Relaxed structures: Pnma MgB4(100) on F-43m InP(111)B

2 cells of MgB4(100) on 4 of InP(111)B, with [011] along [10-1]; the film is strained by −2.5% and −4.9% in the plane and +2.0% along its normal. The learned potential PET-MAD placed the film on the substrate, for up to three pairs of terminations. DFT then relaxed up to 6 Å on each side of the interface, with the rest of the substrate held and the rest of the film rigid, and the same atoms of each slab alone.

The interface (128 B, 28 In, 32 Mg and 28 P atoms), relaxed in r2SCAN+rVV10:
216
Lattice="8.3241 0 0 -4.162 7.2089 0 0 0 60.48" pbc="T T F"
P -2.079 6.01 7.13
In -2.077 3.839 8.698
In -3.952 7.098 8.705
In -0.203 7.091 8.705
P 6.247 1.202 9.288
In 2.088 3.614 9.589
P 2.087 1.191 9.879
P -0.014 4.817 9.879
P 4.189 4.822 9.88
In 6.242 1.203 12.068
In 2.081 1.203 12.404
In 0.002 4.806 12.404
In 4.161 4.806 12.405
P 0 2.403 13.164
P 4.162 2.403 13.164
P -2.081 6.007 13.164
P 2.081 6.007 13.164
In 0 2.403 15.713
In 4.162 2.403 15.713
In -2.081 6.007 15.713
In 2.081 6.007 15.713
P 0 0 16.563
P 4.162 0 16.563
P -2.081 3.604 16.563
P 2.081 3.604 16.563
In 0 0 19.111
In 4.162 0 19.111
In -2.081 3.604 19.111
In 2.081 3.604 19.111
P 2.081 1.202 19.961
P 6.243 1.202 19.961
P 0 4.806 19.961
P 4.162 4.806 19.961
In 2.081 1.202 22.51
In 6.243 1.202 22.51
In 0 4.806 22.51
In 4.162 4.806 22.51
P 0 2.403 23.359
P 4.162 2.403 23.359
P -2.081 6.007 23.359
P 2.081 6.007 23.359
In -0.081 2.39 25.901
In 4.183 2.379 25.93
In -2.096 5.975 25.901
In 2.011 6.002 25.903
P 2.04 3.572 26.709
P 4.113 7.178 26.68
P 6.23 3.617 26.826
P -0.048 7.184 26.827
In 8.128 0.036 29.191
In 2.433 3.381 29.184
In -1.654 3.948 29.399
In -0.038 7.01 29.422
P 6.144 1.418 30.08
P 4.285 4.818 30.102
P 1.873 1.13 30.183
B 6.035 1.234 32.038
B 4.079 4.635 32.047
Mg 0.984 2.679 32.116
Mg -1.369 6.762 32.124
B 1.043 7.026 32.402
B 2.458 4.618 32.483
Mg 3.335 6.751 32.536
B 4.439 1.482 32.586
B 3.515 3.12 32.569
B -0.983 1.886 33.038
B -3.032 5.467 33.035
B 1.129 5.453 33.138
B 3.116 1.819 33.432
B -0.957 3.342 33.791
B -1.767 4.744 33.788
B 0.167 1.049 33.925
B -3.191 6.875 33.919
B 1.909 1.135 34.336
B -0.054 4.796 34.264
Mg 5.158 2.995 34.363
Mg 4.47 0.007 34.782
Mg 2.219 3.893 34.812
B -0.965 1.927 34.883
B -2.992 5.448 34.874
B 0.766 1.959 35.339
B -0.006 3.364 35.3
B -1.266 5.569 35.292
B -2.101 6.937 35.331
B 6.138 1.184 35.806
B 4.086 4.749 35.806
B -0.071 4.791 36.137
B 1.979 1.17 36.161
B 4.943 1.945 36.642
B 4.148 3.33 36.638
B 2.872 5.546 36.605
B 2.064 6.942 36.602
Mg 0.121 0.092 36.959
B 3.222 1.878 37.118
Mg -1.923 3.717 37.102
B 1.156 5.49 37.104
B 6.168 1.171 37.611
Mg 0.886 2.944 37.574
B 4.087 4.776 37.611
Mg -1.195 6.548 37.574
B 4.445 1.1 38.114
B 3.175 3.323 38.117
B 2.364 4.704 38.114
B 1.094 6.928 38.117
B -0.921 1.89 38.571
B -3.002 5.495 38.571
B 3.244 1.888 38.939
B 1.163 5.492 38.939
B 0.282 1.105 39.393
B -0.991 3.326 39.392
B -1.798 4.709 39.393
B -3.072 6.93 39.392
B 2.006 1.173 39.898
Mg 5.048 2.945 39.938
B -0.075 4.778 39.898
Mg 2.967 6.55 39.938
Mg 4.33 0.103 40.362
B -0.949 1.876 40.398
Mg 2.249 3.707 40.362
B -3.03 5.481 40.398
B 0.772 1.942 40.903
B -0.032 3.328 40.901
B -1.309 5.546 40.903
B -2.113 6.933 40.901
B 6.144 1.158 41.362
B 4.063 4.763 41.362
B 1.978 1.159 41.724
B -0.102 4.763 41.724
B 4.935 1.939 42.182
B 4.131 3.326 42.183
B 2.854 5.543 42.182
B 2.05 6.93 42.183
Mg 0.169 0.102 42.722
B 3.215 1.875 42.688
Mg -1.912 3.707 42.722
B 1.134 5.479 42.688
B 6.168 1.171 43.189
Mg 0.886 2.944 43.152
B 4.087 4.776 43.189
Mg -1.195 6.548 43.152
B 4.445 1.1 43.692
B 3.175 3.323 43.695
B 2.364 4.704 43.692
B 1.094 6.928 43.695
B -0.921 1.89 44.149
B -3.002 5.495 44.149
B 3.244 1.888 44.517
B 1.163 5.492 44.517
B 0.282 1.105 44.971
B -0.991 3.326 44.971
B -1.798 4.709 44.971
B -3.072 6.93 44.971
B 2.006 1.173 45.477
Mg 5.048 2.945 45.517
B -0.075 4.778 45.477
Mg 2.967 6.55 45.517
Mg 4.33 0.103 45.94
Mg 2.249 3.707 45.94
B -0.949 1.876 45.976
B -3.03 5.481 45.976
B 0.772 1.942 46.481
B -0.032 3.328 46.479
B -1.309 5.546 46.481
B -2.113 6.933 46.479
B 6.144 1.158 46.941
B 4.063 4.763 46.941
B 1.978 1.159 47.302
B -0.102 4.763 47.302
B 4.935 1.939 47.761
B 4.131 3.326 47.761
B 2.854 5.543 47.761
B 2.05 6.93 47.761
Mg 0.169 0.102 48.3
B 3.215 1.875 48.266
Mg -1.912 3.707 48.3
B 1.134 5.479 48.266
Mg 0.886 2.944 48.73
Mg -1.195 6.548 48.73
B 6.168 1.171 48.767
B 4.087 4.776 48.767
B 4.451 1.104 49.284
B 3.169 3.325 49.286
B 2.37 4.708 49.284
B 1.088 6.929 49.286
B -0.944 1.87 49.748
B -3.025 5.475 49.748
B 3.228 1.877 50.057
B 1.147 5.482 50.057
B 0.273 1.099 50.542
B -1.004 3.312 50.544
B -1.808 4.704 50.542
B -3.084 6.916 50.544
B 1.999 1.17 50.955
Mg 5.011 2.911 51.042
B -0.082 4.774 50.955
Mg 2.93 6.516 51.042
B -0.885 1.906 51.607
B -2.966 5.51 51.607
Mg 4.349 0.125 51.925
Mg 2.268 3.729 51.925
B 0.829 1.973 51.993
B 0.03 3.358 51.992
B -1.252 5.577 51.993
B -2.051 6.962 51.992
B 6.35 1.277 52.725
B 4.269 4.882 52.725
B 2.04 1.193 52.804
B -0.041 4.797 52.804
B 4.989 1.937 53.335
B 4.156 3.374 53.332
B 2.908 5.542 53.335
B 2.075 6.978 53.332
Mg 0.175 0.121 53.422
B 3.39 1.969 53.372
Mg -1.906 3.725 53.422
B 1.31 5.573 53.372

The strained slab of Pnma MgB4(100) alone (128 B and 32 Mg atoms), relaxed in r2SCAN+rVV10:
160
Lattice="8.3241 0 0 -4.162 7.2089 0 0 0 34.56" pbc="T T F"
B 5.949 1.171 6.743
B 3.987 4.572 6.744
Mg 0.907 2.859 6.82
B 2.399 4.613 6.797
Mg -1.236 6.571 6.822
B 1.03 6.981 6.794
B 4.347 1.413 6.909
B 3.397 3.062 6.907
Mg 3.298 6.713 6.956
B -0.99 1.861 7.392
B -3.049 5.431 7.393
B 1.039 5.407 7.452
B 2.976 1.722 7.684
B -1.044 3.293 8.212
B -1.84 4.669 8.214
B 0.137 1.004 8.312
B -3.23 6.837 8.312
B -0.11 4.748 8.601
B 1.864 1.083 8.693
Mg 5.053 2.92 8.734
Mg 2.204 3.996 9.241
Mg 0.402 7.122 9.24
B -0.989 1.889 9.258
B -3.027 5.417 9.259
B 0.757 1.931 9.699
B -0.016 3.337 9.659
B -1.285 5.538 9.661
B -2.119 6.91 9.698
B 6.133 1.168 10.207
B 4.077 4.728 10.207
B 1.972 1.146 10.525
B -0.077 4.77 10.498
B 4.92 1.92 11.024
B 4.124 3.302 11.023
B 2.872 5.539 11.005
B 2.073 6.928 11.003
Mg 0.125 0.08 11.436
B 3.203 1.852 11.508
Mg -1.947 3.69 11.518
B 1.15 5.473 11.485
B 6.157 1.152 12
Mg 0.875 2.925 11.963
B 4.076 4.756 12
Mg -1.206 6.529 11.963
B 4.434 1.08 12.503
B 3.164 3.304 12.507
B 2.353 4.685 12.503
B 1.084 6.908 12.507
B -0.932 1.871 12.961
B -3.013 5.475 12.961
B 3.233 1.869 13.328
B 1.152 5.473 13.328
B 0.272 1.085 13.783
B -1.002 3.307 13.782
B -1.809 4.69 13.783
B -3.083 6.911 13.782
B 1.996 1.154 14.288
Mg 5.037 2.926 14.328
B -0.085 4.758 14.288
Mg 2.956 6.53 14.328
Mg 4.319 0.084 14.751
B -0.959 1.857 14.787
Mg 2.238 3.688 14.751
B -3.04 5.461 14.787
B 0.761 1.923 15.293
B -0.043 3.309 15.29
B -1.319 5.527 15.293
B -2.124 6.913 15.29
B 6.133 1.139 15.752
B 4.052 4.744 15.752
B 1.968 1.14 16.114
B -0.113 4.744 16.114
B 4.925 1.92 16.572
B 4.12 3.306 16.573
B 2.844 5.524 16.572
B 2.039 6.911 16.573
Mg 0.158 0.083 17.112
B 3.204 1.855 17.078
Mg -1.923 3.687 17.112
B 1.123 5.46 17.078
Mg 0.875 2.925 17.541
Mg -1.206 6.529 17.541
B 6.157 1.152 17.579
B 4.076 4.756 17.579
B 4.434 1.08 18.081
B 3.164 3.304 18.085
B 2.353 4.685 18.081
B 1.084 6.908 18.085
B -0.932 1.871 18.539
B -3.013 5.475 18.539
B 3.233 1.869 18.906
B 1.152 5.473 18.906
B 0.272 1.085 19.361
B -1.002 3.307 19.36
B -1.809 4.69 19.361
B -3.083 6.911 19.36
B 1.996 1.154 19.866
Mg 5.037 2.926 19.906
B -0.085 4.758 19.866
Mg 2.956 6.53 19.906
Mg 4.319 0.084 20.329
Mg 2.238 3.688 20.329
B -0.959 1.857 20.365
B -3.04 5.461 20.365
B 0.761 1.923 20.871
B -0.043 3.309 20.868
B -1.319 5.527 20.871
B -2.124 6.913 20.868
B 6.133 1.139 21.33
B 4.052 4.744 21.33
B 1.968 1.14 21.692
B -0.113 4.744 21.692
B 4.925 1.92 22.15
B 4.12 3.306 22.151
B 2.844 5.524 22.15
B 2.039 6.911 22.151
Mg 0.158 0.083 22.69
B 3.204 1.855 22.656
Mg -1.923 3.687 22.69
B 1.123 5.46 22.656
Mg 0.875 2.925 23.12
Mg -1.206 6.529 23.12
B 6.157 1.152 23.157
B 4.076 4.756 23.157
B 4.44 1.085 23.674
B 3.159 3.305 23.676
B 2.359 4.689 23.674
B 1.077 6.91 23.676
B -0.955 1.851 24.137
B -3.036 5.455 24.137
B 3.217 1.858 24.447
B 1.136 5.463 24.447
B 0.263 1.08 24.932
B -1.014 3.292 24.934
B -1.819 4.684 24.932
B -3.095 6.897 24.934
B 1.988 1.15 25.345
B -0.093 4.755 25.345
Mg 5 2.892 25.432
Mg 2.919 6.496 25.432
B -0.896 1.886 25.997
B -2.977 5.491 25.997
Mg 4.338 0.105 26.315
Mg 2.257 3.71 26.315
B 0.818 1.953 26.382
B 0.019 3.338 26.382
B -1.263 5.558 26.382
B -2.062 6.943 26.382
B 6.339 1.258 27.115
B 4.258 4.862 27.115
B 2.03 1.173 27.193
B -0.052 4.778 27.193
B 4.978 1.918 27.725
B 4.146 3.354 27.722
B 2.897 5.522 27.725
B 2.064 6.959 27.722
Mg 0.164 0.101 27.811
B 3.38 1.949 27.762
Mg -1.917 3.706 27.811
B 1.299 5.554 27.762

The interface (128 B, 28 In, 32 Mg and 28 P atoms), relaxed in r2SCAN+rVV10:
216
Lattice="8.3241 0 0 -4.162 7.2089 0 0 0 60.48" pbc="T T F"
In 4.173 2.575 7.878
In -2.222 5.916 7.877
In 2.248 5.921 7.876
P 0.015 0.289 7.994
P -1.818 3.456 7.993
P 1.844 3.461 7.99
P 0.013 7.205 8.062
In 0.009 0.018 10.581
In -2.058 3.595 10.582
In 2.071 3.595 10.579
In 0.01 7.208 10.672
P 2.083 1.206 11.47
P 6.259 1.204 11.47
P 0.007 4.796 11.47
P 4.169 4.805 11.451
In 2.081 1.202 14.01
In 6.243 1.202 14.01
In 0 4.806 14.01
In 4.162 4.806 14.01
P 0 2.403 14.86
P 4.162 2.403 14.86
P -2.081 6.007 14.86
P 2.081 6.007 14.86
In 0 2.403 17.408
In 4.162 2.403 17.408
In -2.081 6.007 17.408
In 2.081 6.007 17.408
P 0 0 18.258
P 4.162 0 18.258
P -2.081 3.604 18.258
P 2.081 3.604 18.258
In 0 0 20.806
In 4.162 0 20.806
In -2.081 3.604 20.806
In 2.081 3.604 20.806
P 2.081 1.202 21.656
P 6.243 1.202 21.656
P 0 4.806 21.656
P 4.162 4.806 21.656
In 2.081 1.202 24.205
In 6.243 1.202 24.205
In 0 4.806 24.205
In 4.162 4.806 24.205
P 4.184 2.391 25.019
P 2.082 6.02 25.044
P -0.011 2.395 25.05
P -2.081 6.007 25.09
In -0.098 2.267 27.615
In 4.324 2.306 27.558
In 2.142 6.152 27.604
In -2.147 6.041 27.673
P 2.123 3.575 27.936
P -2.061 3.615 28.565
P -0.002 7.181 28.562
P 4.159 7.198 28.723
In 2.156 3.592 30.339
Mg 4.229 0.048 31.084
Mg 6.254 3.555 31.088
B 1.088 1.812 31.646
B 3.169 5.412 31.638
B -0.542 1.719 31.798
B 0.254 3.204 31.779
B 1.546 5.437 31.772
B 2.433 6.871 31.794
B 2.447 1.014 32.21
B 4.538 4.638 32.21
B 0.197 4.73 32.409
B 6.455 1.111 32.504
B -2.566 5.394 33.016
B -1.761 6.788 33.016
B 3.603 1.841 33.055
B 4.402 3.223 33.054
Mg -3.993 7.147 33.183
B 5.3 1.781 33.535
Mg 2.142 3.603 33.476
B -0.888 5.356 33.53
B 2.409 1.024 34.044
Mg -0.705 2.753 33.986
B 4.511 4.664 34.044
Mg 1.455 6.494 33.983
B 4.12 0.993 34.54
B 5.396 3.2 34.539
B -2.093 4.577 34.524
B -0.816 6.788 34.525
B 1.158 1.75 34.967
B 3.251 5.375 34.967
B 5.321 1.771 35.374
B -0.892 5.358 35.357
B -0.042 0.976 35.792
B 1.242 3.188 35.793
B 2.049 4.58 35.792
B 3.318 6.8 35.794
B 6.571 1.044 36.307
Mg 3.493 2.825 36.311
B 0.337 4.643 36.311
Mg -2.754 6.431 36.262
B 1.194 1.742 36.795
Mg -1.992 3.598 36.758
B 3.275 5.346 36.795
Mg 0.089 7.202 36.758
B -0.519 1.805 37.302
B 0.271 3.198 37.298
B 1.562 5.409 37.302
B 2.352 6.802 37.298
B 2.434 1.032 37.755
B 4.516 4.636 37.755
B 6.596 1.028 38.123
B 0.353 4.632 38.123
B 3.643 1.81 38.577
B 4.437 3.201 38.578
B -2.6 5.414 38.577
B -1.806 6.805 38.578
B 5.359 1.742 39.083
Mg 2.171 3.599 39.123
B -0.884 5.347 39.083
Mg -4.072 7.203 39.123
Mg -0.649 2.799 39.546
Mg 1.432 6.403 39.546
B 2.409 1.048 39.582
B 4.49 4.653 39.582
B 4.124 0.981 40.085
B 5.407 3.195 40.087
B -2.119 4.585 40.085
B -0.836 6.8 40.087
B 1.171 1.756 40.547
B 3.252 5.361 40.547
B 5.332 1.759 40.909
B -0.911 5.364 40.909
B -0.039 0.979 41.368
B 1.243 3.193 41.367
B 2.042 4.583 41.368
B 3.324 6.797 41.367
B 6.57 1.046 41.873
Mg 3.512 2.798 41.907
B 0.327 4.651 41.873
Mg -2.731 6.402 41.907
Mg -1.992 3.598 42.336
Mg 0.089 7.202 42.336
B 1.194 1.742 42.374
B 3.275 5.346 42.374
B -0.519 1.805 42.88
B 0.271 3.198 42.876
B 1.562 5.409 42.88
B 2.352 6.802 42.876
B 2.434 1.032 43.334
B 4.516 4.636 43.334
B 6.596 1.028 43.701
B 0.353 4.632 43.701
B 3.643 1.81 44.155
B 4.437 3.201 44.156
B -2.6 5.414 44.155
B -1.806 6.805 44.156
B 5.359 1.742 44.661
Mg 2.171 3.599 44.701
B -0.884 5.347 44.661
Mg -4.072 7.203 44.701
Mg -0.649 2.799 45.124
Mg 1.432 6.403 45.124
B 2.409 1.048 45.16
B 4.49 4.653 45.16
B 4.124 0.981 45.663
B 5.407 3.195 45.666
B -2.119 4.585 45.663
B -0.836 6.8 45.666
B 1.171 1.756 46.125
B 3.252 5.361 46.125
B 5.332 1.759 46.487
B -0.911 5.364 46.487
B -0.039 0.979 46.946
B 1.243 3.193 46.945
B 2.042 4.583 46.946
B 3.324 6.797 46.945
B 6.57 1.046 47.451
Mg 3.512 2.798 47.485
B 0.327 4.651 47.451
Mg -2.731 6.402 47.485
Mg -1.992 3.598 47.915
Mg 0.089 7.202 47.915
B 1.194 1.742 47.952
B 3.275 5.346 47.952
B -0.521 1.811 48.471
B 0.278 3.195 48.469
B 1.56 5.415 48.471
B 2.359 6.8 48.469
B 2.406 1.042 48.932
B 4.487 4.646 48.932
B 6.579 1.036 49.242
B 0.336 4.641 49.242
B 3.625 1.814 49.729
B 4.428 3.206 49.727
B -2.619 5.418 49.729
B -1.815 6.81 49.727
B 5.352 1.747 50.139
B -0.891 5.351 50.139
Mg 0.042 0.009 50.227
Mg 2.123 3.614 50.227
B 2.466 1.008 50.792
B 4.547 4.613 50.792
Mg -0.621 2.793 51.11
Mg 1.46 6.398 51.11
B 4.181 0.942 51.177
B 5.462 3.162 51.177
B -2.062 4.546 51.177
B -0.781 6.766 51.177
B 1.377 1.637 51.91
B 3.458 5.242 51.91
B 5.393 1.722 51.988
B -0.851 5.327 51.988
B 0.015 0.981 52.517
B 1.268 3.146 52.52
B 2.096 4.585 52.517
B 3.349 6.75 52.52
B 6.739 0.941 52.557
Mg 3.531 2.802 52.606
B 0.496 4.546 52.557
Mg -2.712 6.407 52.606
